Relaxed structures: amorphous Si70Ca22Al8 oxide

A learned potential made each cell by melting and quenching, and DFT then relaxed it at 0 K.

A cell of the glass, with its volume free (Al4Ca8O64Si25), relaxed in r2SCAN+rVV10:
101
Lattice="11.1149 0 0 0 11.1149 0 0 0 11.1149" pbc="T T T"
Si 0.827 9.78 0.028
O 2.248 2.666 0.055
O 3.615 4.878 0.223
O 5.576 7.681 0.194
Si 10.57 5.215 0.278
Si 9.739 7.986 0.318
O 8.132 8.102 0.332
O 1.099 5.165 0.431
Ca 3.098 7.107 0.447
Si 1.459 1.455 0.79
O 5.984 1.805 1.03
Si 6.761 8.348 1.134
Al 5.476 0.118 1.354
O 0.209 2.172 1.526
O 9.693 5.017 1.56
O 6.546 9.864 1.626
O 1.044 9.621 1.662
Ca 4.354 3.329 1.799
O 2.508 0.95 1.884
O 10.261 7.831 1.869
Ca 8.042 3.854 2.237
O 5.973 4.869 2.191
O 6.756 7.488 2.542
Si 0.464 8.404 2.577
O 4.256 6.801 2.702
O 1.738 7.353 2.66
O 4.746 0.45 2.944
Si 10.687 1.848 2.981
O 9.113 2.051 2.952
Si 5.785 6.218 2.993
O 3.442 9.276 3.014
Al 2.974 10.935 3.075
O 0.042 0.32 3.32
Si 3.15 7.774 3.41
O 0.088 8.958 4.035
O 4.436 2.676 4.141
O 0.26 2.686 4.22
O 8.895 10.476 4.255
Si 10.483 10.4 4.372
Ca 7.162 9.148 4.463
Si 4.59 1.029 4.574
Ca 7.84 1.456 4.621
O 7.378 3.734 4.6
O 6.172 6.133 4.581
O 3.064 0.383 4.756
O 3.382 4.793 4.8
O 3.156 7.475 4.989
O 1.022 6.001 5.115
O 5.881 0.062 5.153
Si 6.716 4.855 5.511
Si 2.604 6.022 5.522
Si 4.114 3.495 5.644
O 10.048 4.486 5.552
Si 10.742 3.033 5.675
O 11.109 10.784 5.822
O 9.776 7.056 5.88
O 9.56 1.946 6.032
Si 10.8 5.831 6.057
O 4.64 1.774 6.204
O 5.413 4.262 6.321
O 7.982 8.921 6.424
O 7.523 5.506 6.768
Al 5.813 0.645 6.902
O 0.683 2.964 6.888
O 3.069 3.409 6.923
Ca 2.449 1.102 7.004
Si 9.166 8.073 7.014
O 7.476 1.03 7.071
O 2.737 5.957 7.124
Si 11.048 10.351 7.391
Si 8.983 1.402 7.484
Al 1.62 4.405 7.572
O 0.248 5.61 7.555
O 10.541 8.815 7.563
O 1.429 10.389 7.94
O 9.922 0.222 8.046
O 4.802 0.077 8.203
Si 7.642 6.045 8.285
O 8.706 7.231 8.334
Ca 1.802 7.949 8.372
O 9.028 2.622 8.497
Ca 4.487 4.703 8.68
O 6.184 6.559 8.837
O 2.183 4.36 9.215
O 8.013 4.882 9.311
O 5.968 9.203 9.283
O 3.857 7.35 9.399
Si 5.383 7.741 9.646
Si 5.462 10.729 9.623
Si 8.859 3.59 9.748
O 5.526 3.049 9.755
O 6.732 0.631 9.922
O 10.302 4.033 10.279
O 1.77 8.678 10.479
Si 6.496 2.13 10.594
O 10.284 6.674 10.668
Si 2.234 4.25 10.804
O 10.379 9.361 10.84
O 1.042 0.263 10.88
O 7.971 2.836 10.898
O 4.598 10.769 10.994

A cell of the glass, with its volume free (Al4Ca8O64Si25), relaxed in r2SCAN+rVV10:
101
Lattice="11.3095 0 0 0 11.3095 0 0 0 11.3095" pbc="T T T"
Ca 8.904 9.698 0.017
Ca 9.906 6.477 0.087
O 3.731 10.65 0.145
Si 5.044 9.71 0.234
O 10.754 1.265 0.273
Si 6.739 0.663 0.53
Si 0.98 1.622 0.482
O 5.827 6.36 0.497
O 1.568 8.223 0.463
O 8.315 0.512 0.602
O 4 2.213 0.57
O 8.053 7.772 0.748
O 8.971 2.852 1.236
Al 3.628 0.686 1.341
O 1.096 3.038 1.294
Si 0.646 4.59 1.316
O 1.796 0.65 1.497
Si 7.138 6.675 1.459
O 8.015 5.297 1.577
Al 9.636 1.089 1.687
O 5.794 0.581 1.828
O 5.064 9.26 1.779
O 10.006 10.502 1.936
O 10.497 4.882 2.028
Si 9.021 4.157 2.146
Ca 2.298 9.514 2.099
O 1.8 5.327 2.2
O 6.687 7.014 2.967
O 3.614 11.256 2.987
O 10.409 8.024 3.125
Al 5.282 10.683 3.074
O 10.561 1.783 3.193
Si 10.243 9.688 3.296
O 8.252 1.064 3.483
Ca 1.51 1.69 3.645
O 8.78 3.717 3.687
O 6.729 9.645 3.679
Si 1.89 5.267 3.838
O 0.456 10.136 3.855
Si 9.26 2.208 4.097
Si 6.369 8.097 4.101
O 0.508 5.986 4.339
O 3.158 6.162 4.317
O 1.966 3.793 4.433
O 4.795 8.214 4.38
O 9.175 9.963 4.435
Al 7.748 10.95 4.412
Si 10.664 7.088 4.471
O 2.329 8.629 4.485
O 5.866 0.378 4.585
O 9.314 6.342 4.934
Si 3.476 7.563 5.067
Si 1.009 9.286 5.166
O 7.134 7.65 5.465
O 11.236 8.158 5.58
O 0.888 1.538 5.747
O 9.289 2.216 5.718
O 7.043 5.012 5.744
Si 8.006 6.336 5.884
Si 6.09 0.914 6.082
O 7.653 0.271 6.204
O 6.229 2.511 6.337
O 1.307 10.278 6.396
O 3.516 7.556 6.63
Si 0.449 0.355 6.697
Ca 1.83 3.429 6.712
O 10.182 11.276 6.651
Si 9.012 1.068 6.873
Si 6.356 4.046 6.862
O 5.148 0.149 7.155
O 3.367 2.089 7.275
O 4.901 4.623 7.309
O 8.51 6.368 7.429
Si 4.034 0.937 8.079
O 0.66 0.814 8.234
O 7.25 4.201 8.225
O 8.754 1.582 8.324
Ca 3.452 8.776 8.354
O 2.539 4.701 8.577
O 2.984 11.082 8.649
Si 4.11 4.777 8.722
Si 7.974 5.589 8.764
O 1.589 8.061 9.205
Si 1.6 0.28 9.416
O 4.792 1.367 9.421
O 4.355 6.298 9.45
O 6.903 6.685 9.386
O 4.798 3.905 9.93
O 9.003 5.089 9.862
Ca 8.783 2.701 10.22
Ca 2.147 6.242 10.336
Si 5.607 6.929 10.308
O 0.964 10.397 10.26
O 1.777 1.584 10.363
O 5.038 8.478 10.416
Si 0.804 8.768 10.441
O 10.532 8.441 10.526
Si 4.928 2.446 10.602
O 6.371 10.565 11.026
O 6.491 2.097 11.058
O 0.479 5.202 11.173

A cell of the glass, with its volume free (Al4Ca8O64Si25), relaxed in r2SCAN+rVV10:
101
Lattice="11.1767 0 0 0 11.1767 0 0 0 11.1767" pbc="T T T"
O 7.151 4.326 0.024
Si 6.387 5.816 0.048
O 0.72 6.078 0.007
Si 8.658 3.832 0.439
O 9.513 5.162 0.408
Si 3.724 10.802 0.54
O 2.124 10.955 0.453
Si 10.454 6.465 0.557
O 4.285 1.128 0.865
O 4.703 3.57 1.367
O 5.719 5.993 1.482
O 8.524 8.851 1.491
O 8.983 0.379 1.613
O 6.486 10.509 1.593
Si 3.762 2.335 1.845
O 2.202 2.624 1.779
O 8.851 2.984 1.784
O 4.052 9.816 1.797
Si 8.041 10.301 2.021
O 10.462 6.87 2.107
Si 5.155 4.77 2.406
Si 9.398 1.654 2.563
O 0.136 4.455 2.684
Si 5.414 9.908 2.687
O 10.963 1.642 2.941
Al 0.966 2.968 2.931
O 6.514 4.1 3.12
Si 10.5 5.69 3.24
O 5.928 8.513 3.3
O 4.094 1.997 3.433
O 4.004 5.148 3.394
O 8.978 5.275 3.636
O 7.97 10.246 3.616
O 5.215 10.899 3.948
O 8.608 1.537 3.991
Si 7.468 4.928 4.121
O 6.699 6.304 4.354
Si 4.227 0.833 4.603
O 1.578 2.977 4.591
O 11.124 6.361 4.572
Si 6.404 7.85 4.732
O 1.058 8.935 4.685
Si 8.289 0.149 4.786
Ca 0.652 11.125 4.897
O 2.896 0.062 5.042
Ca 3.934 3.869 5.078
Si 0.542 7.63 5.406
O 9.603 10.617 5.449
O 7.728 4.146 5.525
O 7.802 8.28 5.454
O 5.191 7.978 5.77
Ca 3.215 9.036 5.81
O 7.161 0.246 5.884
O 4.832 1.682 5.877
Si 0.99 3.259 6.077
Al 9.111 9.097 6.227
O 10.782 3.943 6.293
O 1.814 7.056 6.269
O 10.438 7.893 6.441
O 5.334 4.756 6.524
Ca 9.435 5.588 6.485
O 1.151 1.748 6.79
O 2.24 4.09 6.804
Si 6.781 4.223 6.915
Al 6.263 1.078 7.089
O 0.424 10.476 7.263
Al 2.134 5.777 7.389
O 6.777 2.723 7.572
Ca 5.644 6.919 7.687
O 7.551 5.368 7.78
Si 0.532 0.72 7.936
Ca 3.342 2 7.872
O 8.748 9.315 7.921
O 3.555 9.188 8.006
O 4.874 0.396 8.113
O 3.645 5.881 8.236
O 7.341 0.426 8.624
O 10.434 1.537 8.568
O 0.876 5.96 8.607
O 6.123 9.27 8.568
Ca 11.107 8.658 8.655
Si 4.647 10.059 8.739
Si 7.59 10.029 8.8
O 1.679 0.791 9.159
O 4.563 3.354 9.184
Si 4.042 4.846 9.439
Ca 6.504 2.295 9.793
O 0.202 3.754 9.831
Si 10.534 2.378 9.951
Si 1.108 5.092 9.968
O 5.266 5.755 10.069
O 0.078 10.11 10.176
O 2.643 4.689 10.26
O 8.019 9.62 10.318
O 4.39 10.283 10.346
O 9.003 2.805 10.381
Si 0.962 0.156 10.588
O 9.83 7.63 10.764
O 7.324 7.097 10.931
O 0.06 1.451 11.08
Si 8.382 8.312 11.157
